Relaxed structures: Fm-3m Pt(100) on Fd-3m TiW(100) [bcc (100)]

5 cells of Pt(100) on 2 of TiW(100), with [031] along [001]; the film is strained by +1.9% and +1.9% in the plane and −3.2% along its normal. The learned potential PET-MAD placed the film on the substrate, for up to three pairs of terminations. DFT then relaxed up to 6 Å on each side of the interface, with the rest of the substrate held and the rest of the film rigid, and the same atoms of each slab alone.

The interface (Pt30Ti16W16), relaxed in r2SCAN+rVV10:
62
Lattice="4.4839 4.4839 0 -4.4839 4.4839 0 0 0 35.84" pbc="T T F"
Ti -2.236 4.485 6.643
Ti 2.248 4.485 6.643
W -0.001 2.241 6.891
W -0.001 6.725 6.891
W -4.483 4.483 8.242
W 0 4.483 8.242
Ti -2.242 6.724 8.222
Ti 2.242 6.724 8.222
Ti -0.003 2.242 9.812
Ti -0.003 6.726 9.812
W -2.242 4.483 9.851
W 2.242 4.483 9.851
Ti 0 0 11.42
W -2.242 2.242 11.42
W 2.242 2.242 11.42
Ti 0 4.484 11.42
W -0.005 2.242 13.006
Ti -2.241 4.479 13.001
Ti 2.242 4.491 13.001
W 0.006 6.728 13.006
W 0.002 0.003 14.594
Ti -2.24 2.244 14.638
Ti 2.244 2.244 14.597
W 0.001 4.487 14.596
Ti -0.003 2.242 16.155
W -2.237 4.471 16.157
W 2.241 4.505 16.157
Ti 0.007 6.733 16.155
W 2.245 2.246 17.557
W -2.239 2.247 17.762
Ti 0.003 0.005 17.875
Ti 0.002 4.489 17.874
Pt 0.178 2.295 19.163
Pt 2.296 4.308 19.195
Pt -2.29 4.671 19.195
Pt -0.171 6.683 19.162
Pt -2.238 2.247 20.3
Pt 2.244 2.249 21.197
Pt -0.29 3.204 21.693
Pt -3.187 4.197 21.704
Pt 3.196 4.784 21.703
Pt 0.295 5.784 21.694
Pt 0.466 1.377 23.574
Pt -2.238 2.25 23.558
Pt 1.368 4.029 23.576
Pt -1.36 4.956 23.577
Pt -0.458 7.609 23.576
Pt 2.246 2.25 25.472
Pt -0.444 3.147 25.472
Pt -3.135 4.044 25.472
Pt 3.143 4.941 25.472
Pt 0.453 5.838 25.472
Pt 0.454 1.354 27.371
Pt -2.236 2.251 27.371
Pt 1.351 4.045 27.371
Pt -1.339 4.941 27.371
Pt -0.442 7.632 27.371
Pt 2.249 2.253 29.223
Pt -0.441 3.15 29.223
Pt -3.132 4.046 29.223
Pt 3.146 4.943 29.223
Pt 0.455 5.84 29.223

The strained slab of Fm-3m Pt(100) alone (Pt30), relaxed in r2SCAN+rVV10:
30
Lattice="4.4839 4.4839 0 -4.4839 4.4839 0 0 0 22.4" pbc="T T F"
Pt 0.46 1.363 6.524
Pt -2.231 2.259 6.524
Pt 1.356 4.053 6.524
Pt -1.335 4.949 6.524
Pt -0.438 7.639 6.524
Pt 2.252 2.258 8.372
Pt -0.438 3.155 8.372
Pt -3.129 4.052 8.372
Pt 3.149 4.949 8.372
Pt 0.459 5.845 8.372
Pt 0.457 1.361 10.257
Pt -2.233 2.258 10.257
Pt 1.354 4.051 10.257
Pt -1.336 4.948 10.257
Pt -0.44 7.638 10.257
Pt 2.25 2.257 12.148
Pt -0.44 3.154 12.148
Pt -3.13 4.051 12.148
Pt 3.147 4.947 12.148
Pt 0.457 5.844 12.148
Pt 0.459 1.361 14.047
Pt -2.232 2.258 14.047
Pt 1.355 4.051 14.047
Pt -1.335 4.948 14.047
Pt -0.438 7.638 14.047
Pt 2.253 2.26 15.899
Pt -0.437 3.156 15.899
Pt -3.127 4.053 15.899
Pt 3.15 4.95 15.899
Pt 0.46 5.847 15.899
